Relaxed structures: Im-3m Fe(100) on Pm-3m ScF3(100)

4 cells of Fe(100) on 2 of ScF3(100), with [010] along [011]; the film is strained by −0.1% and −0.1% in the plane and +0.2% along its normal. The learned potential PET-MAD placed the film on the substrate, for up to three pairs of terminations. DFT then relaxed up to 6 Å on each side of the interface, with the rest of the substrate held and the rest of the film rigid, and the same atoms of each slab alone.

The interface (F30Fe36Sc10), relaxed in r2SCAN+rVV10:
76
Lattice="4.0316 4.0316 0 -4.0316 4.0316 0 0 0 46.08" pbc="T T F"
F 0.011 0.033 7.07
Sc 4.031 4.031 8.9
F 0.006 2.064 9.002
F -1.969 4.018 9.002
F 1.966 4.043 8.983
F -0.019 5.997 8.976
Sc -0.001 4.03 9.2
F 0.004 4.041 11.123
F 4.026 4.034 11.095
Sc 0 0 13.116
F 0 2.016 13.116
F -2.016 4.032 13.116
Sc 0 4.032 13.116
F 2.016 4.032 13.116
F 0 6.047 13.116
F 0 0 15.132
F 0 4.032 15.132
Sc 0 0 17.147
F 0 2.016 17.147
F -2.016 4.032 17.147
Sc 0 4.032 17.147
F 2.016 4.032 17.147
F 0 6.047 17.147
F 0 0 19.163
F 0 4.032 19.163
Sc 0 0 21.179
F 0 2.016 21.179
F -2.016 4.032 21.179
Sc 0 4.032 21.179
F 2.016 4.032 21.179
F 0 6.047 21.179
F 0.195 4.02 23.188
F 3.834 4.024 23.187
F -2.022 2.942 24.161
Sc -0.285 3.635 25.084
Sc 0.262 7.667 25.09
F -0.091 1.643 25.401
F 2.025 3.599 25.443
F 0.085 5.669 25.399
F -2.024 4.526 25.83
Fe -0.075 1.835 27.648
Fe 2.013 3.768 27.569
Fe 0.073 5.859 27.644
Fe -2.023 3.709 27.704
Fe 0.005 3.801 29.02
Fe -0.012 7.831 29.02
Fe -2.018 5.819 29.056
Fe 2.013 5.778 29.064
Fe 0 1.778 30.487
Fe -2.019 3.798 30.487
Fe 2.013 3.787 30.482
Fe -0.005 5.81 30.488
Fe -0.002 3.797 31.924
Fe -2.019 5.811 31.922
Fe 2.013 5.809 31.925
Fe -0.004 7.829 31.925
Fe -0.003 1.78 33.352
Fe -2.019 3.796 33.352
Fe 2.013 3.795 33.352
Fe -0.003 5.811 33.352
Fe -0.003 3.796 34.782
Fe -2.019 5.811 34.782
Fe 2.013 5.811 34.782
Fe -0.003 7.827 34.782
Fe -0.003 1.78 36.212
Fe -2.019 3.796 36.212
Fe 2.013 3.795 36.212
Fe -0.003 5.811 36.212
Fe -0.003 3.796 37.642
Fe -2.019 5.811 37.642
Fe 2.013 5.811 37.642
Fe -0.003 7.827 37.642
Fe -0.003 1.78 39.071
Fe -2.019 3.796 39.071
Fe 2.013 3.795 39.071
Fe -0.003 5.811 39.071

The strained slab of Im-3m Fe(100) alone (Fe36), relaxed in r2SCAN+rVV10:
36
Lattice="4.0316 4.0316 0 -4.0316 4.0316 0 0 0 25.6" pbc="T T F"
Fe -0.006 1.759 7.12
Fe -2.022 3.775 7.12
Fe 2.01 3.775 7.12
Fe -0.006 5.791 7.12
Fe -0.006 3.775 8.483
Fe -2.022 5.791 8.483
Fe 2.009 5.791 8.483
Fe -0.006 7.807 8.483
Fe -0.006 1.759 9.937
Fe -2.022 3.775 9.937
Fe 2.01 3.775 9.937
Fe -0.006 5.791 9.937
Fe -0.006 3.775 11.37
Fe -2.022 5.791 11.37
Fe 2.009 5.791 11.37
Fe -0.006 7.807 11.37
Fe -0.006 1.759 12.8
Fe -2.022 3.775 12.8
Fe 2.009 3.775 12.8
Fe -0.006 5.791 12.8
Fe -0.006 3.775 14.23
Fe -2.022 5.791 14.23
Fe 2.009 5.791 14.23
Fe -0.006 7.807 14.23
Fe -0.006 1.759 15.66
Fe -2.022 3.775 15.66
Fe 2.009 3.775 15.66
Fe -0.006 5.791 15.66
Fe -0.006 3.775 17.089
Fe -2.022 5.791 17.089
Fe 2.009 5.791 17.089
Fe -0.006 7.807 17.089
Fe -0.006 1.759 18.519
Fe -2.022 3.775 18.519
Fe 2.009 3.775 18.519
Fe -0.006 5.791 18.519
